Relaxed point defects in Nd2S2Te (Pnma)

Each is one defect in a periodic cell, named by the atoms that it adds and removes. Nearby atoms may have rearranged, and its site needn't be the most stable one. Unless it was free, the lattice is the bulk crystal's, which may come from another functional.

One S vacancy (Nd24S23Te12, charge +2), loosely relaxed in r2SCAN+rVV10:
59
Lattice="0 0 11.1543 11.6681 0 0 0 12.1251 0" pbc="T T T"
Nd 9.561 1.016 0.107
Nd 9.535 5.061 0.149
Nd 9.54 9.097 0.147
S 7.341 3.017 0.642
S 7.221 7.076 0.608
S 7.344 11.138 0.631
S 11.234 3.034 1.373
S 11.181 7.081 1.43
S 11.24 11.122 1.371
Nd 5.736 9.092 1.946
Nd 5.932 1.015 2.025
Nd 5.734 5.067 1.954
Te 2.868 0.989 2.193
Te 2.653 5.009 2.23
Te 2.653 9.094 2.224
Nd 0.105 1.018 3.329
Te 8.497 5.08 3.335
Te 8.493 9.08 3.337
Nd 11.543 5.039 3.638
Nd 11.542 9.118 3.634
Te 8.773 1.016 3.747
S 5.337 3.037 4.12
S 5.344 7.075 4.118
S 5.336 11.11 4.123
S 1.361 7.076 4.933
S 1.275 2.952 5.006
S 1.276 11.201 5.002
Nd 3.643 1.009 5.422
Nd 3.652 5.071 5.391
Nd 3.652 9.071 5.389
Nd 7.737 10.983 5.748
Nd 7.735 3.161 5.753
Nd 7.963 7.073 5.759
S 10.234 5.033 6.202
S 10.239 9.098 6.2
S 6.263 1.015 7.021
S 6.221 9.037 7.05
S 6.222 5.11 7.05
Nd 0.047 7.068 7.486
Nd 0.15 3.164 7.64
Nd 0.151 10.972 7.634
Te 3.191 3.03 7.802
Te 3.101 7.067 7.796
Te 3.191 11.104 7.801
Te 8.999 2.944 8.805
Te 9.001 11.244 8.781
Te 8.961 7.087 8.926
Nd 5.944 3.027 9.242
Nd 5.885 7.074 9.215
Nd 5.948 11.122 9.232
S 0.476 1.004 9.626
S 0.474 5.049 9.692
S 0.471 9.082 9.689
S 4.427 5.036 10.546
S 4.427 9.117 10.542
S 4.515 1.014 10.569
Nd 2.209 3.026 10.967
Nd 2.137 7.065 10.985
Nd 2.208 11.11 10.965

One Te vacancy (Nd24S24Te11, charge +2), relaxed in r2SCAN+rVV10:
59
Lattice="0 0 11.1543 11.6681 0 0 0 12.1251 0" pbc="T T T"
Nd 9.521 1.015 0.157
Nd 9.543 5.056 0.184
Nd 9.544 9.096 0.185
S 7.238 2.997 0.635
S 7.263 7.069 0.614
S 7.238 11.144 0.637
S 11.227 7.073 1.448
S 11.286 2.97 1.455
S 11.285 11.179 1.456
Nd 5.766 5.054 1.93
Nd 5.768 9.084 1.928
Nd 5.794 1.007 2.046
Te 2.697 4.949 2.189
Te 2.699 9.179 2.189
Te 8.534 1.023 3.366
Te 8.525 5.042 3.36
Te 8.524 9.127 3.36
Nd 11.556 1.013 3.628
Nd 11.603 5.044 3.613
Nd 11.603 9.104 3.61
S 5.295 2.975 4.098
S 5.375 7.07 4.11
S 5.295 11.167 4.096
S 1.468 2.941 4.871
S 1.429 7.075 4.907
S 1.474 11.211 4.867
Nd 3.71 5.066 5.386
Nd 3.708 9.078 5.383
Nd 3.754 1.007 5.545
Nd 7.97 3.037 5.777
Nd 7.977 7.075 5.752
Nd 7.972 11.113 5.779
S 10.25 1.004 6.178
S 10.293 5.037 6.18
S 10.297 9.099 6.18
S 6.297 5.028 7.032
S 6.3 9.117 7.032
S 6.272 1.01 7.106
Nd 0.081 3.019 7.469
Nd 0.105 7.07 7.48
Nd 0.08 11.124 7.468
Te 3.141 3.046 7.824
Te 3.166 7.067 7.778
Te 3.141 11.083 7.824
Te 8.979 3.056 8.93
Te 9.019 7.083 8.935
Te 8.978 11.114 8.933
Nd 5.947 7.069 9.189
Nd 5.898 3.023 9.251
Nd 5.899 11.116 9.251
S 0.442 1.005 9.679
S 0.457 5.06 9.67
S 0.458 9.074 9.672
S 4.438 5.068 10.52
S 4.439 9.074 10.521
S 4.174 1.008 10.882
Nd 2.042 3.105 10.869
Nd 2.04 11.036 10.869
Nd 2.175 7.07 10.954

One Nd vacancy (Nd23S24Te12, charge -3), loosely relaxed in r2SCAN+rVV10:
59
Lattice="0 0 11.1543 11.6681 0 0 0 12.1251 0" pbc="T T T"
Nd 9.527 5.058 0.189
Nd 9.529 9.089 0.19
Nd 9.658 1.011 0.334
S 7.214 7.074 0.619
S 7.22 3.043 0.652
S 7.221 11.108 0.653
S 11.21 3.16 1.32
S 11.209 10.991 1.323
S 11.199 7.075 1.437
Nd 5.727 1.015 2.015
Nd 5.727 5.049 1.962
Nd 5.728 9.107 1.964
Te 2.559 0.993 2.241
Te 2.669 5.064 2.184
Te 2.668 9.052 2.185
Te 8.614 1.02 3.386
Te 8.49 5.066 3.377
Te 8.49 9.101 3.378
Nd 11.574 4.917 3.605
Nd 11.576 9.231 3.609
S 5.348 3.042 4.143
S 5.343 7.074 4.122
S 5.349 11.106 4.144
S 1.351 7.075 4.899
S 1.468 3.107 4.974
S 1.462 11.047 4.975
Nd 3.547 1.01 5.327
Nd 3.632 5.02 5.39
Nd 3.631 9.126 5.388
Nd 8.032 2.979 5.762
Nd 7.973 7.076 5.762
Nd 8.033 11.171 5.765
S 10.26 5.035 6.196
S 10.26 9.103 6.197
S 10.249 1.004 6.288
S 6.298 1.012 7.04
S 6.313 5.043 7.038
S 6.312 9.105 7.039
Nd 0.099 3.003 7.469
Nd 0.101 7.069 7.478
Nd 0.101 11.135 7.473
Te 3.181 2.997 7.812
Te 3.167 7.071 7.761
Te 3.181 11.134 7.811
Te 8.996 7.08 8.917
Te 9.017 3.024 8.983
Te 9.019 11.141 8.988
Nd 5.954 3.016 9.219
Nd 5.937 7.074 9.187
Nd 5.954 11.131 9.22
S 0.489 5.074 9.629
S 0.489 9.063 9.634
S 0.498 1.004 9.705
S 4.443 5.059 10.518
S 4.443 9.093 10.521
S 4.465 1.012 10.559
Nd 2.126 7.069 10.916
Nd 2.122 3.014 10.976
Nd 2.127 11.123 10.977

One Nd vacancy (Nd23S24Te12, charge -2, atomic moments summing to 0.6 μB), loosely relaxed in r2SCAN+rVV10:
59
Lattice="0 0 11.1543 11.6681 0 0 0 12.1251 0" pbc="T T T"
Nd 9.535 5.06 0.18
Nd 9.543 9.093 0.18
Nd 9.693 1.013 0.292
S 7.222 7.07 0.622
S 7.256 3 0.688
S 7.255 11.147 0.684
S 11.216 3.156 1.313
S 11.219 10.999 1.314
S 11.196 7.077 1.427
Nd 5.696 1.01 2.031
Nd 5.736 5.044 1.963
Nd 5.739 9.102 1.96
Te 2.563 0.992 2.245
Te 2.677 5.058 2.185
Te 2.681 9.058 2.182
Te 8.497 5.069 3.376
Te 8.497 9.093 3.375
Te 8.752 1.023 3.455
Nd 11.581 4.923 3.601
Nd 11.585 9.223 3.601
S 5.362 3.017 4.134
S 5.346 7.072 4.122
S 5.364 11.129 4.134
S 1.353 7.073 4.9
S 1.458 3.093 4.977
S 1.456 11.053 4.978
Nd 3.535 1.011 5.343
Nd 3.631 5.023 5.389
Nd 3.634 9.124 5.385
Nd 7.971 3.022 5.796
Nd 7.965 7.073 5.763
Nd 7.975 11.121 5.791
S 10.116 1.003 6.201
S 10.257 5.034 6.191
S 10.258 9.106 6.189
S 6.277 1.011 7.046
S 6.287 5.054 7.045
S 6.287 9.095 7.045
Nd 0.107 3.035 7.466
Nd 0.094 7.07 7.47
Nd 0.111 11.108 7.468
Te 3.178 3.004 7.82
Te 3.162 7.071 7.766
Te 3.183 11.13 7.817
Te 8.991 7.089 8.913
Te 9.015 3.014 8.967
Te 9.017 11.163 8.965
Nd 5.95 3.011 9.24
Nd 5.933 7.074 9.198
Nd 5.952 11.135 9.237
S 0.489 5.068 9.618
S 0.489 9.069 9.621
S 0.496 1.007 9.66
S 4.45 5.05 10.522
S 4.451 9.102 10.522
S 4.464 1.013 10.575
Nd 2.125 7.068 10.923
Nd 2.122 3.023 10.976
Nd 2.128 11.117 10.974

One interstitial S atom (Nd24S25Te12, charge -2), relaxed in r2SCAN+rVV10:
61
Lattice="0 0 11.1543 11.6681 0 0 0 12.1251 0" pbc="T T T"
Nd 9.526 1.001 0.17
Nd 9.523 5.061 0.173
Nd 9.534 9.095 0.181
S 7.306 7.114 0.582
S 7.308 11.068 0.585
S 7.51 3.028 0.712
S 4.517 3.025 0.754
S 11.182 7.091 1.442
S 11.18 11.114 1.444
S 11.169 3.039 1.493
Nd 5.75 0.989 1.915
Nd 5.75 5.069 1.909
Nd 5.754 9.09 1.896
Te 2.606 0.846 2.241
Te 2.604 5.184 2.244
Te 2.679 9.082 2.166
Te 8.507 1.009 3.386
Te 8.505 5.065 3.382
Te 8.492 9.097 3.367
Nd 11.568 1.012 3.626
Nd 11.564 5.065 3.63
Nd 11.557 9.101 3.591
S 5.367 7.083 4.084
S 5.369 11.101 4.082
S 5.375 3.033 4.191
S 1.362 7.115 4.933
S 1.365 11.091 4.94
S 1.4 3.041 4.961
Nd 3.652 9.09 5.288
Nd 3.717 1.012 5.365
Nd 3.715 5.045 5.366
Nd 7.917 3.031 5.804
Nd 8.01 7.056 5.756
Nd 8.013 11.125 5.758
S 10.293 1.005 6.211
S 10.288 5.048 6.214
S 10.275 9.089 6.179
S 6.324 9.089 6.913
S 6.311 0.982 7.038
S 6.307 5.075 7.036
Nd 0.088 3.03 7.541
Nd 0.132 7.083 7.505
Nd 0.136 11.103 7.505
Te 3.195 7.118 7.698
Te 3.202 11.051 7.699
Te 3.164 3.016 7.839
Te 8.929 3.046 8.925
Te 9.059 7.097 8.912
Te 9.062 11.112 8.912
Nd 6.011 7.153 9.098
Nd 6.018 11.019 9.102
Nd 5.816 3.022 9.477
S 0.461 0.982 9.687
S 0.454 5.073 9.684
S 0.503 9.089 9.663
S 4.484 0.587 10.428
S 4.472 5.461 10.427
S 4.455 9.088 10.483
Nd 2.216 7.094 10.917
Nd 2.222 11.09 10.91
Nd 1.955 3.036 11.08

One interstitial Nd atom (Nd25S24Te12, charge +3), loosely relaxed in r2SCAN+rVV10:
61
Lattice="0 0 11.1543 11.6681 0 0 0 12.1251 0" pbc="T T T"
Nd 9.447 9.093 0.259
S 6.292 3.036 0.605
S 7.249 7.088 0.614
S 7.245 11.098 0.612
S 11.324 3.034 1.378
S 11.28 7.192 1.5
S 11.285 11.008 1.5
Nd 8.637 3.037 1.633
Nd 5.539 0.797 1.939
Nd 5.534 5.272 1.94
Nd 5.779 9.096 1.941
Te 2.563 1 2.184
Te 2.557 5.04 2.184
Te 2.724 9.08 2.207
Te 8.434 0.805 3.387
Te 8.425 5.255 3.395
Te 8.538 9.1 3.393
Nd 11.568 0.981 3.696
Nd 11.561 5.094 3.703
Nd 11.629 9.1 3.662
S 5.381 3.034 4.115
S 5.388 7.098 4.168
S 5.393 11.091 4.168
S 1.337 3.04 4.931
S 1.42 7.056 4.924
S 1.421 11.145 4.927
Nd 3.715 1.008 5.364
Nd 3.71 5.051 5.366
Nd 3.703 9.094 5.358
Nd 7.897 3.038 5.79
Nd 7.959 7.146 5.838
Nd 7.962 11.053 5.839
S 10.19 1.015 6.236
S 10.188 5.043 6.242
S 10.292 9.091 6.18
S 6.33 1.014 7.044
S 6.332 5.049 7.047
S 6.312 9.095 7.067
Nd 0.018 3.028 7.49
Nd 0.15 7.115 7.469
Nd 0.148 11.073 7.468
Te 3.078 3.019 7.716
Te 3.204 7.092 7.732
Te 3.202 11.079 7.736
Te 9.023 7.192 8.882
Te 9.024 11.006 8.882
Nd 5.785 3.034 9.061
Nd 5.946 7.079 9.215
Nd 5.946 11.107 9.21
Te 8.909 3.041 9.307
S 0.718 0.994 9.526
S 0.726 5.062 9.522
S 0.509 9.091 9.654
S 4.35 0.9 10.455
S 4.344 5.163 10.454
S 4.449 9.094 10.513
Nd 2.338 3.028 10.929
Nd 2.251 7.146 10.915
Nd 2.249 11.039 10.916
Nd 10.181 0.686 10.983
Nd 10.193 5.378 10.982

S in place of one Nd atom (Nd23S25Te12, charge +1), relaxed in r2SCAN+rVV10:
60
Lattice="0 0 11.1543 11.6681 0 0 0 12.1251 0" pbc="T T T"
Nd 9.485 5.095 0.111
Nd 9.502 9.059 0.167
Nd 9.601 1.011 0.283
S 7.152 7.137 0.54
S 7.207 3.05 0.63
S 7.198 11.145 0.625
S 11.158 3.185 1.102
S 11.157 10.981 1.415
S 11.2 7.044 1.465
Nd 5.756 5.077 1.901
Nd 5.733 9.142 1.859
Nd 5.872 1.051 2.087
Te 2.451 1.147 2.234
Te 2.692 5.001 2.223
Te 2.7 9.145 2.27
Te 8.53 5.102 3.321
Te 8.466 9.087 3.338
Te 8.697 1.051 3.376
Nd 11.586 4.722 3.531
Nd 11.547 9.019 3.542
S 0.581 1.801 3.697
S 5.426 3.039 4.134
S 5.418 7.028 4.061
S 5.422 11.107 4.098
S 1.381 6.961 4.859
S 1.665 2.72 5.253
Nd 3.836 8.95 5.343
Nd 3.748 5.049 5.363
Nd 4.014 1.01 5.523
S 1.923 11.18 5.516
Nd 8.057 3.026 5.739
Nd 7.987 7.062 5.728
Nd 8.068 11.144 5.716
S 10.319 4.931 6.131
S 10.319 9.117 6.128
S 10.224 0.974 6.314
S 6.295 5.054 7.028
S 6.319 9.125 7.009
S 6.347 1.015 7.139
Nd 0.085 7.02 7.414
Nd 11.664 2.952 7.612
Nd 11.594 11.122 7.627
Te 3.136 6.97 7.746
Te 3.056 10.763 7.746
Te 3.135 3.004 7.82
Te 8.974 7.08 8.851
Te 8.914 3.019 8.956
Te 8.905 11.085 8.988
Nd 5.901 7.124 9.114
Nd 5.889 3.094 9.246
Nd 5.921 11.211 9.232
S 0.463 5.118 9.614
S 0.451 0.979 9.706
S 0.403 9.035 9.682
S 4.24 9.254 10.332
S 4.402 5.13 10.515
S 4.293 0.996 10.725
Nd 2.087 3.105 10.911
Nd 2.065 7.074 10.951
Nd 1.903 11.096 11.053

S in place of one Nd atom (Nd23S25Te12, charge -1), loosely relaxed in r2SCAN+rVV10:
60
Lattice="0 0 11.1543 11.6681 0 0 0 12.1251 0" pbc="T T T"
Nd 9.548 1.011 0.22
Nd 9.531 5.05 0.176
Nd 9.531 9.098 0.176
S 7.283 3.01 0.632
S 7.207 7.075 0.567
S 7.282 11.137 0.633
S 11.211 7.075 1.369
S 11.209 3.043 1.45
S 11.211 11.107 1.452
Nd 5.742 5.029 1.898
Nd 5.742 9.123 1.901
Nd 5.721 1.016 2.118
Te 2.668 5.078 2.148
Te 2.674 9.039 2.144
Te 2.673 0.997 2.226
Te 8.505 5.1 3.326
Te 8.508 9.069 3.326
Te 8.588 1.02 3.366
Nd 11.542 5.088 3.595
Nd 11.545 9.045 3.595
Nd 0.015 1.007 3.704
S 5.454 3.134 4.038
S 5.449 11.018 4.04
S 5.344 7.073 4.072
S 1.345 3.205 4.925
S 1.388 7.069 4.898
S 1.344 10.936 4.923
Nd 3.714 4.979 5.243
Nd 3.719 9.166 5.245
Nd 7.96 3.035 5.739
Nd 7.979 7.072 5.743
Nd 7.955 11.111 5.734
S 10.273 1 6.211
S 10.233 5.042 6.19
S 10.233 9.078 6.189
S 2.561 1.007 6.628
S 6.305 5.04 7.027
S 6.301 9.108 7.022
S 6.414 1.011 7.123
Nd 0.14 2.971 7.483
Nd 0.078 7.06 7.469
Nd 0.133 11.146 7.48
Te 3.174 7.067 7.681
Te 3.243 3.04 7.848
Te 3.241 11.098 7.848
Te 9.085 3.048 8.947
Te 8.996 7.084 8.922
Te 9.082 11.114 8.947
Nd 5.929 7.071 9.138
Nd 6.063 2.972 9.223
Nd 6.061 11.171 9.225
S 0.492 5.041 9.65
S 0.489 9.092 9.649
S 0.498 1.004 9.705
S 4.42 4.988 10.406
S 4.421 9.154 10.405
S 4.501 1.012 10.576
Nd 2.136 7.069 10.872
Nd 2.132 2.993 11.006
Nd 2.131 11.145 11.003

S in place of one Nd atom (Nd23S25Te12, charge -3), loosely relaxed in r2SCAN+rVV10:
60
Lattice="0 0 11.1543 11.6681 0 0 0 12.1251 0" pbc="T T T"
Nd 9.509 5.11 0.186
Nd 9.513 9.091 0.248
Nd 9.879 1.114 0.397
S 7.223 7.068 0.647
S 7.251 2.984 0.7
S 7.174 11.09 0.696
S 11.473 3.385 1.056
S 11.225 10.942 1.347
S 11.193 7.072 1.445
Nd 5.595 1.007 1.93
Nd 5.74 5.018 1.988
Nd 5.727 9.084 1.993
Te 2.487 1 2.217
Te 2.69 5.077 2.174
Te 2.678 9.053 2.196
S 10.26 1.906 2.995
Te 8.464 5.063 3.406
Te 8.485 9.074 3.444
Te 8.234 0.785 3.618
Nd 11.557 4.797 3.565
Nd 11.583 9.176 3.619
S 5.308 3.022 4.133
S 5.353 11.133 4.136
S 5.358 7.064 4.151
S 1.363 7.025 4.888
S 1.5 3.087 4.984
S 1.468 11.016 4.977
Nd 3.526 0.995 5.302
Nd 3.634 5.018 5.373
Nd 3.644 9.111 5.383
Nd 8.077 2.976 5.85
Nd 8.005 7.04 5.792
Nd 8.114 11.057 6.007
S 10.287 5.015 6.194
S 10.3 9.081 6.23
S 10.255 0.967 6.324
S 6.356 0.982 7.119
S 6.345 5.012 7.063
S 6.329 9.071 7.084
Nd 0.149 2.997 7.47
Nd 0.153 7.051 7.466
Nd 0.145 11.113 7.5
Te 3.249 2.994 7.779
Te 3.219 7.067 7.755
Te 3.224 11.114 7.802
Te 9.042 7.101 8.941
Te 9.081 3.038 9.019
Te 9.067 11.154 9.087
Nd 6.018 2.981 9.231
Nd 5.976 7.053 9.21
Nd 5.977 11.098 9.262
S 0.566 5.1 9.537
S 0.527 9.055 9.627
S 0.558 1.004 9.696
S 4.446 0.991 10.51
S 4.499 5.036 10.516
S 4.452 9.059 10.535
Nd 2.274 3.046 10.899
Nd 2.152 7.072 10.908
Nd 2.14 11.1 10.979

S in place of one Nd atom (Nd23S25Te12, charge +2, atomic moments summing to 0.6 μB), relaxed in r2SCAN+rVV10:
60
Lattice="0 0 11.1543 11.6681 0 0 0 12.1251 0" pbc="T T T"
Nd 9.506 5.103 0.109
Nd 9.52 9.054 0.167
Nd 9.612 1.014 0.253
S 7.164 7.134 0.55
S 7.214 3.043 0.637
S 7.207 11.148 0.634
S 11.159 3.183 1.107
S 11.154 10.991 1.415
S 11.209 7.047 1.481
Nd 5.747 5.076 1.891
Nd 5.726 9.14 1.851
Nd 5.836 1.046 2.058
Te 2.446 1.144 2.232
Te 2.699 5 2.228
Te 2.704 9.149 2.266
Te 8.702 1.063 3.338
Te 8.533 5.053 3.301
Te 8.476 9.097 3.32
Nd 11.609 4.727 3.537
Nd 11.57 9.029 3.551
S 0.587 1.795 3.7
S 5.447 3.029 4.134
S 5.444 7.029 4.056
S 5.445 11.113 4.102
S 1.392 6.968 4.861
S 1.669 2.718 5.252
Nd 3.842 8.946 5.337
Nd 3.765 5.05 5.364
Nd 4.012 1.008 5.525
S 1.922 11.183 5.507
Nd 8.038 3.025 5.799
Nd 7.974 7.059 5.763
Nd 8.04 11.137 5.771
S 10.311 4.942 6.125
S 10.305 9.116 6.125
S 10.199 0.974 6.311
S 6.298 5.054 7.035
S 6.318 9.125 7.011
S 6.339 1.016 7.146
Nd 0.09 7.027 7.414
Nd 11.661 2.957 7.602
Nd 11.592 11.124 7.617
Te 3.144 6.977 7.749
Te 3.054 10.754 7.739
Te 3.132 3.012 7.815
Te 8.973 7.079 8.847
Te 8.905 3.03 8.95
Te 8.897 11.072 8.98
Nd 5.899 7.127 9.13
Nd 5.875 3.088 9.264
Nd 5.907 11.215 9.252
S 0.455 5.116 9.606
S 0.447 0.979 9.69
S 0.4 9.037 9.675
S 4.239 9.248 10.332
S 4.401 5.13 10.516
S 4.278 0.996 10.718
Nd 2.075 3.109 10.905
Nd 2.059 7.073 10.948
Nd 1.895 11.096 11.044

S in place of one Nd atom (Nd23S25Te12, charge -2, atomic moments summing to 0.6 μB), loosely relaxed in r2SCAN+rVV10:
60
Lattice="0 0 11.1543 11.6681 0 0 0 12.1251 0" pbc="T T T"
Nd 9.565 5.135 0.151
Nd 9.529 9.107 0.238
Nd 9.867 1.154 0.355
S 7.242 7.066 0.638
S 7.271 2.945 0.702
S 7.145 11.076 0.68
S 11.435 3.392 1.138
S 11.223 7.11 1.443
S 11.2 10.997 1.363
Nd 5.544 0.989 1.898
Nd 5.777 5 1.968
Nd 5.712 9.063 1.972
Te 2.461 1.023 2.228
Te 2.738 5.09 2.179
Te 2.677 9.077 2.195
S 10.053 1.885 3.076
Te 8.537 5.111 3.352
Te 8.485 9.11 3.433
Te 8.162 0.585 3.583
Nd 11.637 4.907 3.591
Nd 11.605 9.216 3.628
S 5.405 2.984 4.113
S 5.394 7.055 4.147
S 5.364 11.116 4.128
S 1.395 7.064 4.901
S 1.518 3.105 4.972
S 1.481 11.041 4.986
Nd 3.554 0.989 5.314
Nd 3.69 5.005 5.377
Nd 3.646 9.106 5.387
Nd 8.105 2.933 5.797
Nd 7.989 7.026 5.811
Nd 8.097 11.029 6.105
S 10.299 5.022 6.177
S 10.308 9.082 6.229
S 10.24 0.959 6.31
S 6.369 4.984 7.038
S 6.346 0.975 7.109
S 6.308 9.05 7.094
Nd 0.15 3 7.456
Nd 0.154 7.051 7.476
Nd 0.138 11.118 7.503
Te 3.244 2.991 7.782
Te 3.22 7.041 7.761
Te 3.208 11.105 7.807
Te 9.033 7.127 8.925
Te 9.07 3.067 8.983
Te 9.058 11.177 9.108
Nd 6.02 2.965 9.227
Nd 5.972 7.028 9.217
Nd 5.947 11.082 9.272
S 0.554 5.098 9.559
S 0.512 9.067 9.642
S 0.546 1.028 9.696
S 4.411 0.988 10.495
S 4.511 5.011 10.517
S 4.437 9.034 10.528
Nd 2.247 3.057 10.916
Nd 2.15 7.082 10.92
Nd 2.12 11.114 10.984

Te in place of one Nd atom (Nd23S24Te13, charge +1), relaxed in r2SCAN+rVV10:
60
Lattice="0 0 11.1543 11.6681 0 0 0 12.1251 0" pbc="T T T"
Nd 9.537 1.012 0.215
Nd 9.524 5.047 0.179
Nd 9.524 9.1 0.179
S 7.206 7.065 0.592
S 7.257 3.014 0.671
S 7.256 11.113 0.67
S 11.202 3.037 1.432
S 11.196 7.077 1.388
S 11.202 11.112 1.432
Nd 5.734 5.052 1.921
Nd 5.733 9.089 1.929
Nd 5.725 1.007 2.046
Te 2.676 0.998 2.235
Te 2.665 5.048 2.183
Te 2.664 9.076 2.182
Te 8.498 5.09 3.336
Te 8.496 9.05 3.336
Te 8.556 1.008 3.368
Nd 11.553 5.06 3.607
Nd 11.551 9.08 3.612
Nd 11.642 1.009 3.684
S 5.356 7.067 4.086
S 5.444 3.044 4.154
S 5.446 11.081 4.161
S 1.383 7.072 4.912
S 1.328 3.119 4.969
S 1.338 11.032 4.972
Nd 3.682 5.035 5.277
Nd 3.678 9.082 5.283
Nd 8.009 3.091 5.706
Nd 8.01 11.043 5.71
Nd 7.967 7.062 5.773
Te 4.009 0.986 5.985
S 10.235 0.999 6.213
S 10.232 5.059 6.192
S 10.227 9.062 6.193
S 6.304 5.04 7.037
S 6.307 9.079 7.037
S 6.259 0.992 7.074
Nd 0.058 3.026 7.49
Nd 0.087 7.06 7.488
Nd 0.056 11.093 7.491
Te 3.17 7.051 7.727
Te 3.232 3.076 7.756
Te 3.227 11.031 7.767
Te 8.978 3.019 8.923
Te 9.009 7.085 8.944
Te 8.975 11.15 8.918
Nd 5.936 7.05 9.16
Nd 5.966 3.054 9.307
Nd 5.966 11.046 9.306
S 0.503 0.998 9.637
S 0.509 5.004 9.638
S 0.503 9.122 9.636
S 4.455 0.994 10.528
S 4.401 5.023 10.485
S 4.397 9.081 10.485
Nd 2.121 7.068 10.921
Nd 2.113 2.98 11.01
Nd 2.111 11.156 11.015

Te in place of one Nd atom (Nd23S24Te13, charge -1), loosely relaxed in r2SCAN+rVV10:
60
Lattice="0 0 11.1543 11.6681 0 0 0 12.1251 0" pbc="T T T"
Nd 9.532 1.012 0.213
Nd 9.519 5.053 0.18
Nd 9.521 9.094 0.178
S 7.271 3.004 0.633
S 7.233 7.073 0.583
S 7.272 11.144 0.633
S 11.201 3.038 1.449
S 11.211 7.075 1.378
S 11.202 11.111 1.451
Nd 5.746 5.032 1.912
Nd 5.749 9.119 1.913
Nd 5.701 1.015 2.108
Te 2.67 9.044 2.148
Te 2.65 0.999 2.222
Te 2.665 5.077 2.154
Te 8.506 5.094 3.332
Te 8.509 9.076 3.334
Te 8.559 1.021 3.362
Nd 11.534 5.102 3.581
Nd 11.538 9.03 3.584
Nd 11.633 1.007 3.67
S 5.442 3.131 4.047
S 5.442 11.019 4.048
S 5.354 7.073 4.075
S 1.33 3.227 4.909
S 1.395 7.068 4.908
S 1.33 10.916 4.904
Nd 3.719 5.006 5.253
Nd 3.726 9.14 5.255
Nd 7.955 3.033 5.745
Nd 7.953 11.115 5.741
Nd 7.995 7.071 5.752
S 10.265 0.998 6.201
S 10.241 5.053 6.189
S 10.243 9.068 6.188
Te 2.702 1.005 6.312
S 6.326 5.051 7.028
S 6.325 9.097 7.024
S 6.415 1.011 7.131
Nd 0.129 2.981 7.493
Nd 0.093 7.06 7.482
Nd 0.125 11.138 7.49
Te 3.194 7.067 7.701
Te 3.229 3.209 7.888
Te 3.232 10.927 7.89
Te 9.075 3.05 8.949
Te 9.009 7.078 8.929
Te 9.075 11.116 8.948
Nd 6.043 2.982 9.225
Nd 5.949 7.071 9.155
Nd 6.045 11.159 9.226
S 0.51 1.004 9.685
S 0.477 5.049 9.672
S 0.477 9.086 9.674
S 4.445 5.022 10.458
S 4.449 9.12 10.456
S 4.475 1.01 10.555
Nd 2.152 7.068 10.882
Nd 2.129 3.001 11.005
Nd 2.128 11.139 11.004

Te in place of one Nd atom (Nd23S24Te13, charge -3), loosely relaxed in r2SCAN+rVV10:
60
Lattice="0 0 11.1543 11.6681 0 0 0 12.1251 0" pbc="T T T"
Nd 9.503 1.029 0.235
Nd 9.508 5.057 0.213
Nd 9.488 9.101 0.214
S 7.214 3.008 0.646
S 7.256 7.071 0.608
S 7.2 11.13 0.615
S 11.203 7.083 1.42
S 11.176 3.065 1.455
S 11.149 11.107 1.469
Nd 5.709 9.014 1.894
Nd 5.727 5.051 1.968
Nd 5.662 1.025 2.086
Te 2.541 1.058 2.064
Te 2.644 5.069 2.171
Te 2.659 9.164 2.232
Te 8.525 1.046 3.399
Te 8.515 5.116 3.364
Te 8.452 9.113 3.376
Nd 11.554 5.072 3.635
Nd 11.495 9.055 3.631
Nd 11.59 1.039 3.692
S 5.486 3.192 4.05
S 5.316 7.078 4.119
S 5.864 10.919 4.05
Te 4.027 0.101 4.939
S 1.308 3.121 4.927
S 1.369 7.082 4.943
S 1.058 11.017 4.991
Nd 3.686 4.923 5.366
Nd 3.661 9.182 5.376
Nd 7.986 3.055 5.781
Nd 7.957 7.09 5.782
Nd 8.157 11.147 5.869
S 10.226 5.076 6.225
S 10.209 9.031 6.235
S 10.281 1.056 6.26
S 6.308 5.055 7.048
S 6.315 9.121 7.05
S 6.559 1.009 7.177
Nd 0.147 3.057 7.525
Nd 0.102 7.072 7.535
Nd 0.107 11.123 7.584
Te 3.191 2.923 7.748
Te 3.174 7.066 7.741
Te 3.099 11.126 7.892
Te 9.04 3.079 8.992
Te 8.991 7.076 8.959
Te 9.029 11.111 9.009
Nd 5.938 3.007 9.189
Nd 5.929 7.078 9.188
Nd 5.926 11.141 9.184
S 0.429 1.041 9.69
S 0.468 5.095 9.685
S 0.43 9.074 9.706
S 4.457 5.075 10.518
S 4.422 9.074 10.51
S 4.463 1.013 10.579
Nd 2.194 3.046 10.866
Nd 2.16 7.104 10.946
Nd 2.149 11.152 10.945
